Relaxed structures from a DFT study of a Si vacancy near the interface of pseudomorphic Si0.5Ge0.5 on Si(001)

They can include metastable forms and reference structures, such as a clean host or a free molecule. Learned potentials proposed many of the starting structures, and made any amorphous part.

A periodic cell (Ge60Si179, charge -3, net moment 1 μB), relaxed in r2SCAN:
239
Lattice="12.174 0 0 0 12.174 0 0 0 33.1968" pbc="T T T"
Ge 7.913 0.602 0.706
Si 11.595 1.827 0.693
Si 6.677 4.272 0.688
Ge 10.349 5.477 0.689
Ge 1.837 6.679 0.737
Si 5.469 7.971 0.706
Ge 9.121 9.167 0.719
Ge 0.63 10.319 0.72
Si 4.271 11.58 0.741
Si 3.05 3.034 0.751
Ge 0.038 0.035 2.134
Si 3.664 1.219 2.131
Ge 7.263 2.462 2.128
Ge 11.012 3.638 2.126
Si 2.43 4.831 2.14
Ge 6.086 6.118 2.075
Si 1.238 8.51 2.149
Si 4.903 9.773 2.115
Si 8.492 10.971 2.144
Ge 9.797 7.326 2.155
Si 1.881 0.63 3.541
Si 5.458 1.804 3.538
Ge 9.14 3.054 3.546
Ge 4.247 5.497 3.536
Si 11.65 7.891 3.547
Ge 3.07 9.167 3.535
Si 6.695 10.376 3.53
Ge 10.33 11.571 3.527
Si 0.646 4.27 3.551
Ge 7.91 6.739 3.553
Si 6.103 0.014 4.923
Si 0.051 6.079 4.922
Si 3.673 7.337 4.94
Si 7.301 8.58 4.919
Ge 11.01 9.72 4.929
Si 2.494 11.025 4.935
Ge 9.743 1.225 5.017
Ge 1.252 2.442 4.979
Ge 4.887 3.632 4.969
Ge 8.518 4.886 4.993
Ge 5.498 7.948 6.337
Ge 9.136 9.111 6.343
Si 4.298 11.622 6.315
Si 7.869 0.637 6.357
Si 11.597 1.833 6.402
Si 3.073 3.069 6.405
Si 6.708 4.234 6.384
Ge 10.42 5.49 6.379
Ge 1.878 6.674 6.352
Ge 0.668 10.438 6.354
Si 0.038 0.055 7.809
Ge 3.717 1.239 7.798
Si 7.299 2.436 7.757
Si 11.014 3.637 7.763
Si 2.516 4.863 7.794
Ge 6.101 6.076 7.771
Si 9.739 7.302 7.774
Ge 1.231 8.55 7.762
Ge 4.908 9.837 7.771
Ge 8.57 11.008 7.753
Ge 9.156 3.042 9.131
Si 7.939 6.717 9.129
Si 1.859 0.638 9.18
Si 5.544 1.904 9.225
Ge 0.669 4.248 9.181
Si 4.308 5.438 9.214
Ge 11.549 7.919 9.196
Ge 3.065 9.183 9.206
Si 10.406 11.567 9.157
Ge 6.75 10.468 9.255
Ge 8.478 4.905 10.545
Ge 9.769 1.181 10.588
Si 1.335 2.431 10.596
Si 0.042 6.085 10.573
Ge 3.675 7.279 10.592
Ge 7.327 8.518 10.574
Si 10.941 9.77 10.569
Si 2.46 11.035 10.57
Ge 6.257 0.201 10.749
Si 4.978 3.68 10.653
Ge 10.376 5.465 11.932
Ge 0.621 10.389 11.947
Ge 11.652 1.841 11.963
Si 3.129 3.065 11.982
Si 1.827 6.636 11.967
Si 5.497 7.895 11.975
Si 9.138 9.189 11.967
Ge 4.285 11.665 11.988
Ge 6.861 4.068 12.184
Si 8.098 0.86 12.276
Ge 9.657 7.31 13.347
Ge 1.21 8.481 13.335
Ge 4.909 9.745 13.341
Si 8.603 11.005 13.348
Si 0.03 0.01 13.388
Si 3.826 1.333 13.413
Ge 10.647 3.538 13.395
Si 2.348 4.816 13.363
Ge 6.021 6.05 13.368
Si 8.27 2.708 14.124
Ge 1.912 0.649 14.723
Si 0.454 4.202 14.682
Ge 5.787 1.942 14.782
Si 4.164 5.423 14.772
Si 7.85 6.629 14.774
Ge 11.511 7.924 14.778
Ge 3.063 9.078 14.775
Ge 6.758 10.405 14.765
Si 10.385 11.559 14.767
Ge 9.533 1.304 15.938
Si 8.37 4.644 15.913
Ge 1.141 2.455 16.148
Ge 12.108 6.01 16.141
Si 6.062 0.021 16.193
Si 4.815 3.641 16.166
Si 3.615 7.227 16.167
Ge 7.293 8.483 16.159
Si 10.93 9.764 16.166
Ge 2.426 10.949 16.179
Si 11.408 1.811 17.437
Si 10.176 5.345 17.391
Si 7.889 0.565 17.533
Si 3.005 3.044 17.53
Si 6.65 4.267 17.49
Si 1.784 6.663 17.531
Si 5.424 7.876 17.533
Si 9.127 9.117 17.542
Si 0.556 10.339 17.542
Si 4.265 11.556 17.552
Si 12.09 0.016 18.844
Si 10.876 3.622 18.842
Si 9.69 7.217 18.814
Si 3.611 1.212 18.887
Si 7.259 2.421 18.854
Si 2.396 4.853 18.902
Si 6.057 6.063 18.892
Si 1.173 8.497 18.882
Si 4.834 9.711 18.895
Si 8.489 10.931 18.905
Si 1.761 0.603 20.218
Si 5.446 1.821 20.241
Si 9.075 3.022 20.237
Si 0.54 4.239 20.218
Si 7.884 6.681 20.239
Si 11.508 7.855 20.211
Si 3 9.111 20.248
Si 4.228 5.462 20.257
Si 6.663 10.318 20.258
Si 10.311 11.548 20.254
Si 9.697 1.204 21.61
Si 1.168 2.424 21.593
Si 4.838 3.638 21.617
Si 8.488 4.853 21.605
Si 12.134 6.06 21.602
Si 3.618 7.29 21.615
Si 7.279 8.498 21.618
Si 10.919 9.7 21.586
Si 2.384 10.95 21.592
Si 6.051 12.161 21.602
Si 7.876 0.594 22.973
Si 11.527 1.814 22.97
Si 3.001 3.031 22.962
Si 6.666 4.25 22.976
Si 10.313 5.462 22.973
Si 1.789 6.677 22.968
Si 5.449 7.896 22.976
Si 9.104 9.115 22.975
Si 0.568 10.322 22.958
Si 4.219 11.556 22.959
Si 3.619 1.208 24.328
Si 7.278 2.424 24.338
Si 10.93 3.641 24.34
Si 2.406 4.856 24.334
Si 6.061 6.075 24.343
Si 9.715 7.291 24.34
Si 1.189 8.508 24.332
Si 4.841 9.732 24.328
Si 8.496 10.945 24.337
Si 12.141 12.156 24.326
Si 1.797 0.598 25.692
Si 5.449 1.817 25.696
Si 9.106 3.032 25.705
Si 0.583 4.255 25.703
Si 4.234 5.465 25.701
Si 7.891 6.685 25.706
Si 11.542 7.906 25.705
Si 3.019 9.121 25.694
Si 6.669 10.338 25.698
Si 10.322 11.557 25.703
Si 9.723 1.21 27.071
Si 1.2 2.429 27.062
Si 4.852 3.642 27.066
Si 8.505 4.86 27.071
Si 12.157 6.083 27.071
Si 3.632 7.297 27.06
Si 7.285 8.515 27.067
Si 10.938 9.735 27.07
Si 2.417 10.951 27.058
Si 6.067 12.167 27.061
Si 7.893 0.603 28.429
Si 11.554 1.824 28.432
Si 3.028 3.039 28.43
Si 6.68 4.25 28.434
Si 10.333 5.473 28.435
Si 1.812 6.697 28.434
Si 5.459 7.902 28.425
Si 9.111 9.129 28.435
Si 0.597 10.35 28.428
Si 4.243 11.561 28.425
Si 0.005 0.004 29.798
Si 3.643 1.215 29.794
Si 7.292 2.426 29.803
Si 10.953 3.65 29.801
Si 2.432 4.872 29.796
Si 6.073 6.079 29.796
Si 9.723 7.301 29.798
Si 1.212 8.531 29.796
Si 4.859 9.733 29.784
Si 8.511 10.96 29.8
Si 1.832 0.609 31.176
Si 5.46 1.827 31.169
Si 9.126 3.037 31.161
Si 0.614 4.257 31.162
Si 4.255 5.479 31.174
Si 7.895 6.695 31.163
Si 11.557 7.92 31.151
Si 3.044 9.135 31.162
Si 6.678 10.349 31.155
Si 10.351 11.574 31.153
Si 9.771 1.225 32.528
Si 1.24 2.442 32.543
Si 4.849 3.65 32.546
Si 8.489 4.858 32.515
Si 0.009 6.096 32.498
Si 3.67 7.322 32.532
Si 7.28 8.526 32.52
Si 10.958 9.751 32.507
Si 2.474 10.962 32.538
Si 6.058 12.167 32.522

A periodic cell (Ge60Si179, charge -4), relaxed in r2SCAN:
239
Lattice="12.174 0 0 0 12.174 0 0 0 33.1968" pbc="T T T"
Ge 7.915 0.604 0.707
Si 11.596 1.829 0.692
Si 6.678 4.274 0.687
Ge 10.35 5.479 0.689
Ge 1.838 6.681 0.739
Si 5.471 7.973 0.706
Ge 9.121 9.169 0.718
Ge 0.632 10.321 0.72
Si 4.272 11.582 0.742
Si 3.051 3.035 0.752
Ge 0.039 0.037 2.134
Si 3.664 1.22 2.132
Ge 7.262 2.463 2.128
Ge 11.012 3.639 2.126
Si 2.43 4.832 2.142
Ge 6.086 6.119 2.075
Si 4.904 9.775 2.115
Si 8.493 10.972 2.145
Ge 9.796 7.329 2.155
Si 1.239 8.511 2.151
Si 1.881 0.631 3.542
Si 5.458 1.804 3.539
Ge 9.14 3.055 3.546
Ge 4.247 5.498 3.536
Si 11.65 7.892 3.547
Ge 3.072 9.168 3.536
Si 6.696 10.378 3.53
Ge 10.331 11.572 3.528
Si 0.646 4.27 3.552
Ge 7.91 6.74 3.554
Si 6.103 0.015 4.923
Si 0.049 6.08 4.92
Si 3.673 7.337 4.941
Si 7.301 8.581 4.919
Ge 11.01 9.721 4.93
Si 2.494 11.025 4.935
Ge 9.742 1.226 5.017
Ge 1.25 2.442 4.98
Ge 4.886 3.632 4.97
Ge 8.518 4.886 4.994
Ge 5.499 7.948 6.338
Ge 9.136 9.111 6.344
Si 4.298 11.622 6.314
Si 7.868 0.636 6.359
Si 11.596 1.832 6.404
Si 3.072 3.068 6.406
Si 6.708 4.233 6.385
Ge 10.42 5.489 6.38
Ge 1.876 6.674 6.35
Ge 0.669 10.438 6.355
Si 0.037 0.054 7.809
Ge 3.716 1.237 7.798
Si 7.297 2.435 7.758
Si 11.012 3.635 7.764
Si 2.513 4.863 7.793
Ge 6.099 6.075 7.772
Si 9.738 7.3 7.775
Ge 1.23 8.548 7.764
Ge 4.907 9.837 7.77
Ge 8.569 11.006 7.754
Ge 9.155 3.041 9.132
Si 7.938 6.714 9.13
Si 1.858 0.637 9.18
Si 5.542 1.904 9.225
Ge 0.668 4.247 9.181
Si 4.303 5.438 9.211
Ge 11.548 7.917 9.198
Ge 3.065 9.181 9.206
Si 10.406 11.564 9.157
Ge 6.749 10.468 9.257
Ge 8.473 4.901 10.548
Ge 9.767 1.179 10.587
Si 1.334 2.429 10.596
Si 4.973 3.682 10.65
Si 0.039 6.081 10.575
Ge 3.673 7.277 10.593
Ge 7.326 8.516 10.575
Si 10.939 9.768 10.571
Si 2.459 11.034 10.57
Ge 6.256 0.2 10.75
Ge 10.373 5.46 11.933
Ge 0.62 10.386 11.947
Ge 11.65 1.839 11.962
Si 3.128 3.063 11.982
Si 1.825 6.634 11.968
Si 5.497 7.89 11.976
Si 9.136 9.187 11.968
Ge 4.284 11.663 11.988
Ge 6.855 4.055 12.184
Si 8.096 0.862 12.276
Ge 9.657 7.307 13.348
Ge 1.209 8.479 13.335
Ge 4.907 9.742 13.34
Si 8.6 11.005 13.347
Si 0.027 0.008 13.387
Si 3.825 1.331 13.414
Ge 10.649 3.534 13.398
Si 2.348 4.814 13.365
Ge 6.022 6.043 13.367
Si 8.278 2.702 14.136
Ge 1.91 0.648 14.722
Si 0.455 4.202 14.682
Ge 5.785 1.942 14.782
Si 4.165 5.421 14.773
Si 7.85 6.624 14.773
Ge 11.511 7.923 14.779
Ge 3.063 9.075 14.776
Ge 6.756 10.403 14.766
Si 10.382 11.557 14.766
Ge 9.536 1.301 15.942
Si 8.37 4.641 15.919
Ge 1.141 2.454 16.15
Ge 12.109 6.009 16.142
Si 6.06 0.02 16.193
Si 4.814 3.639 16.168
Si 3.615 7.224 16.168
Ge 7.293 8.479 16.158
Si 10.929 9.764 16.166
Ge 2.425 10.948 16.179
Si 11.409 1.81 17.441
Si 10.176 5.346 17.393
Si 7.888 0.565 17.532
Si 3.004 3.044 17.532
Si 6.649 4.266 17.492
Si 1.785 6.662 17.533
Si 5.424 7.875 17.533
Si 9.127 9.117 17.542
Si 0.556 10.339 17.542
Si 4.264 11.555 17.553
Si 12.091 0.014 18.847
Si 10.876 3.622 18.843
Si 9.692 7.218 18.814
Si 3.611 1.211 18.888
Si 7.259 2.42 18.854
Si 2.396 4.853 18.904
Si 6.056 6.063 18.893
Si 1.173 8.497 18.882
Si 4.834 9.71 18.895
Si 8.488 10.931 18.904
Si 1.762 0.602 20.221
Si 5.445 1.821 20.241
Si 9.076 3.022 20.238
Si 0.54 4.24 20.22
Si 7.884 6.681 20.239
Si 11.509 7.856 20.213
Si 3 9.111 20.249
Si 4.229 5.463 20.259
Si 6.663 10.318 20.258
Si 10.31 11.548 20.254
Si 9.697 1.204 21.61
Si 1.169 2.424 21.594
Si 4.838 3.638 21.618
Si 8.489 4.853 21.606
Si 12.135 6.061 21.604
Si 3.618 7.29 21.616
Si 7.279 8.499 21.618
Si 10.919 9.701 21.587
Si 2.386 10.95 21.594
Si 6.051 12.161 21.602
Si 7.876 0.595 22.974
Si 11.527 1.815 22.97
Si 3.001 3.032 22.963
Si 6.667 4.251 22.977
Si 10.313 5.464 22.974
Si 1.79 6.678 22.97
Si 5.449 7.897 22.976
Si 9.104 9.116 22.976
Si 0.569 10.324 22.958
Si 4.221 11.556 22.96
Si 3.62 1.209 24.328
Si 7.279 2.425 24.339
Si 10.931 3.642 24.34
Si 2.407 4.857 24.335
Si 6.061 6.076 24.343
Si 9.716 7.293 24.341
Si 1.189 8.509 24.332
Si 4.843 9.733 24.329
Si 8.497 10.946 24.337
Si 12.142 12.157 24.327
Si 1.798 0.6 25.694
Si 5.45 1.818 25.697
Si 9.107 3.034 25.706
Si 0.584 4.256 25.704
Si 4.235 5.466 25.702
Si 7.891 6.687 25.707
Si 11.543 7.908 25.706
Si 3.02 9.122 25.694
Si 6.671 10.339 25.7
Si 10.323 11.559 25.703
Si 9.724 1.212 27.071
Si 1.201 2.431 27.063
Si 4.853 3.644 27.067
Si 8.505 4.862 27.071
Si 12.158 6.085 27.071
Si 3.633 7.299 27.061
Si 7.287 8.517 27.068
Si 10.939 9.737 27.071
Si 2.418 10.953 27.058
Si 6.069 12.169 27.061
Si 7.895 0.606 28.43
Si 11.555 1.826 28.432
Si 3.029 3.041 28.43
Si 6.681 4.252 28.435
Si 10.334 5.475 28.434
Si 1.814 6.699 28.434
Si 5.461 7.904 28.427
Si 9.113 9.13 28.436
Si 0.598 10.352 28.428
Si 4.245 11.563 28.426
Si 0.006 0.007 29.799
Si 3.644 1.217 29.795
Si 7.293 2.428 29.803
Si 10.954 3.652 29.801
Si 2.433 4.874 29.797
Si 6.074 6.081 29.797
Si 9.726 7.303 29.799
Si 1.213 8.533 29.796
Si 4.86 9.735 29.785
Si 8.512 10.962 29.8
Si 1.834 0.611 31.177
Si 5.462 1.829 31.17
Si 9.127 3.04 31.162
Si 0.615 4.259 31.163
Si 4.256 5.481 31.176
Si 7.896 6.698 31.164
Si 11.559 7.922 31.152
Si 3.045 9.137 31.164
Si 6.68 10.352 31.155
Si 10.352 11.577 31.154
Si 9.772 1.227 32.527
Si 1.242 2.445 32.543
Si 4.85 3.651 32.547
Si 8.49 4.86 32.515
Si 0.01 6.097 32.499
Si 3.672 7.323 32.532
Si 7.28 8.528 32.52
Si 10.96 9.752 32.506
Si 2.476 10.965 32.538
Si 6.059 12.169 32.522

A periodic cell (Ge60Si179, charge -3, net moment 1 μB), relaxed in r2SCAN:
239
Lattice="12.174 0 0 0 12.174 0 0 0 33.1968" pbc="T T T"
Ge 7.906 0.6 0.706
Si 11.586 1.823 0.689
Si 3.041 3.026 0.744
Si 6.67 4.268 0.685
Ge 10.34 5.475 0.683
Ge 1.829 6.674 0.73
Si 5.462 7.968 0.702
Ge 9.113 9.166 0.715
Ge 0.623 10.316 0.714
Si 4.264 11.576 0.739
Ge 0.022 0.027 2.127
Si 3.649 1.212 2.126
Ge 7.246 2.456 2.125
Ge 10.992 3.632 2.117
Si 2.41 4.819 2.127
Ge 6.07 6.112 2.068
Ge 9.779 7.321 2.146
Si 1.223 8.502 2.138
Si 4.889 9.766 2.109
Si 8.478 10.965 2.141
Si 1.861 0.62 3.529
Si 5.44 1.794 3.534
Ge 9.122 3.046 3.541
Si 0.623 4.263 3.537
Ge 4.224 5.479 3.516
Ge 7.893 6.732 3.544
Si 11.631 7.885 3.533
Ge 3.053 9.154 3.521
Si 6.679 10.367 3.523
Ge 10.316 11.562 3.523
Si 6.077 0 4.915
Si 0.02 6.071 4.904
Si 3.641 7.312 4.915
Si 7.279 8.567 4.91
Ge 10.992 9.707 4.922
Si 2.465 11.008 4.917
Ge 9.721 1.214 5.009
Ge 1.22 2.432 4.96
Ge 4.859 3.623 4.96
Ge 8.494 4.877 4.984
Si 7.845 0.62 6.345
Ge 1.841 6.667 6.329
Ge 5.465 7.912 6.305
Ge 9.117 9.095 6.333
Ge 0.649 10.42 6.348
Si 4.264 11.599 6.294
Si 11.573 1.819 6.393
Si 3.034 3.059 6.382
Si 6.682 4.224 6.372
Ge 10.394 5.481 6.367
Si 7.264 2.42 7.735
Si 10.988 3.626 7.746
Ge 4.85 9.784 7.724
Ge 8.546 10.988 7.738
Si 0.01 0.037 7.797
Ge 3.654 1.216 7.76
Si 2.462 4.855 7.764
Ge 6.077 6.062 7.766
Si 9.719 7.289 7.769
Ge 1.201 8.527 7.761
Ge 9.127 3.02 9.104
Si 7.92 6.705 9.129
Si 10.382 11.544 9.147
Si 1.816 0.627 9.181
Si 5.481 1.869 9.161
Ge 0.633 4.239 9.175
Si 4.246 5.444 9.169
Ge 11.524 7.899 9.202
Ge 3.034 9.155 9.209
Ge 6.699 10.379 9.175
Ge 8.518 4.896 10.525
Ge 6.13 0.083 10.602
Ge 9.761 1.173 10.558
Si 1.256 2.416 10.597
Si 4.846 3.646 10.556
Si 0.017 6.066 10.584
Ge 3.661 7.257 10.609
Ge 7.319 8.504 10.583
Si 10.914 9.753 10.572
Si 2.404 11.009 10.562
Si 7.956 0.673 12.036
Ge 11.577 1.883 12.008
Si 3.055 3.051 11.972
Ge 6.708 4.167 11.974
Ge 10.386 5.421 11.982
Si 1.807 6.627 11.983
Si 5.504 7.866 11.991
Si 9.128 9.186 11.99
Ge 0.577 10.388 11.961
Ge 4.231 11.617 11.968
Ge 1.2 8.486 13.346
Ge 4.904 9.726 13.346
Si 12.146 0.028 13.39
Si 3.723 1.288 13.377
Si 2.349 4.816 13.387
Ge 6.067 6.032 13.412
Ge 9.678 7.302 13.357
Si 8.588 11.017 13.364
Si 7.658 2.528 13.453
Ge 10.532 3.522 13.542
Ge 1.85 0.651 14.732
Ge 5.651 1.871 14.731
Si 0.451 4.221 14.697
Si 4.187 5.418 14.779
Si 7.949 6.511 14.814
Ge 11.508 7.971 14.806
Ge 3.063 9.077 14.785
Ge 6.767 10.363 14.77
Si 10.322 11.722 14.799
Ge 9.594 1.583 16.037
Si 8.602 4.607 16.108
Si 6.128 0.017 16.186
Ge 1.172 2.487 16.178
Si 4.894 3.65 16.162
Ge 12.152 6.05 16.166
Si 3.654 7.234 16.177
Ge 7.348 8.423 16.155
Si 10.918 9.863 16.155
Ge 2.445 10.966 16.182
Si 7.95 0.624 17.535
Si 11.488 1.823 17.534
Si 3.071 3.053 17.529
Si 6.735 4.258 17.508
Si 10.289 5.43 17.535
Si 1.83 6.682 17.549
Si 5.47 7.875 17.538
Si 9.158 9.142 17.548
Si 0.573 10.367 17.547
Si 4.306 11.579 17.542
Si 12.156 0.024 18.901
Si 3.657 1.223 18.9
Si 7.288 2.427 18.898
Si 10.958 3.646 18.918
Si 2.451 4.863 18.91
Si 6.101 6.063 18.898
Si 9.753 7.292 18.887
Si 1.206 8.524 18.887
Si 4.879 9.727 18.887
Si 8.514 10.963 18.899
Si 3.04 9.135 20.246
Si 1.822 0.61 20.255
Si 5.475 1.831 20.272
Si 9.119 3.04 20.262
Si 0.614 4.259 20.267
Si 4.274 5.476 20.27
Si 7.921 6.7 20.255
Si 11.568 7.902 20.263
Si 6.699 10.336 20.262
Si 10.342 11.563 20.265
Si 9.731 1.216 21.627
Si 1.22 2.432 21.627
Si 4.868 3.652 21.638
Si 8.522 4.87 21.623
Si 0.009 6.085 21.63
Si 3.652 7.309 21.618
Si 7.305 8.515 21.628
Si 10.956 9.735 21.621
Si 2.435 10.958 21.618
Si 6.082 12.168 21.62
Si 7.908 0.603 22.987
Si 11.562 1.825 22.984
Si 3.041 3.044 22.993
Si 6.698 4.264 22.991
Si 10.35 5.478 22.986
Si 1.83 6.701 22.99
Si 5.477 7.911 22.987
Si 9.132 9.127 22.988
Si 0.608 10.348 22.982
Si 4.26 11.562 22.986
Si 12.172 0 24.348
Si 3.651 1.216 24.349
Si 7.304 2.433 24.349
Si 10.956 3.652 24.35
Si 4.869 9.737 24.349
Si 2.434 4.872 24.352
Si 6.083 6.086 24.353
Si 9.74 7.302 24.351
Si 1.216 8.525 24.35
Si 8.52 10.953 24.35
Si 1.824 0.612 25.711
Si 5.478 1.825 25.711
Si 9.131 3.041 25.712
Si 0.606 4.267 25.714
Si 4.259 5.476 25.716
Si 7.912 6.695 25.714
Si 11.564 7.917 25.715
Si 3.042 9.133 25.711
Si 6.694 10.345 25.713
Si 10.346 11.566 25.713
Si 9.739 1.217 27.078
Si 1.217 2.44 27.074
Si 4.869 3.649 27.076
Si 8.519 4.866 27.076
Si 12.171 6.091 27.079
Si 3.647 7.304 27.073
Si 7.302 8.519 27.077
Si 10.953 9.742 27.079
Si 2.434 10.96 27.071
Si 6.085 12.172 27.073
Si 7.908 0.609 28.436
Si 11.568 1.829 28.437
Si 3.043 3.047 28.439
Si 6.694 4.256 28.441
Si 10.344 5.478 28.439
Si 1.824 6.702 28.441
Si 5.473 7.908 28.433
Si 9.125 9.133 28.442
Si 0.61 10.355 28.434
Si 4.258 11.568 28.434
Si 0.009 0.007 29.801
Si 3.648 1.219 29.8
Si 7.298 2.428 29.807
Si 10.957 3.652 29.803
Si 2.437 4.875 29.802
Si 6.078 6.082 29.8
Si 9.728 7.303 29.802
Si 1.216 8.533 29.8
Si 4.866 9.736 29.79
Si 8.517 10.962 29.804
Si 1.834 0.609 31.176
Si 5.464 1.829 31.172
Si 9.129 3.039 31.162
Si 0.616 4.257 31.162
Si 4.258 5.481 31.177
Si 7.897 6.697 31.165
Si 11.559 7.92 31.152
Si 3.047 9.136 31.163
Si 6.682 10.351 31.157
Si 10.353 11.576 31.154
Si 9.765 1.223 32.526
Si 1.233 2.438 32.54
Si 4.844 3.648 32.546
Si 8.483 4.856 32.513
Si 0.003 6.093 32.495
Si 3.666 7.32 32.53
Si 7.275 8.525 32.52
Si 10.953 9.749 32.504
Si 2.47 10.961 32.537
Si 6.054 12.166 32.523
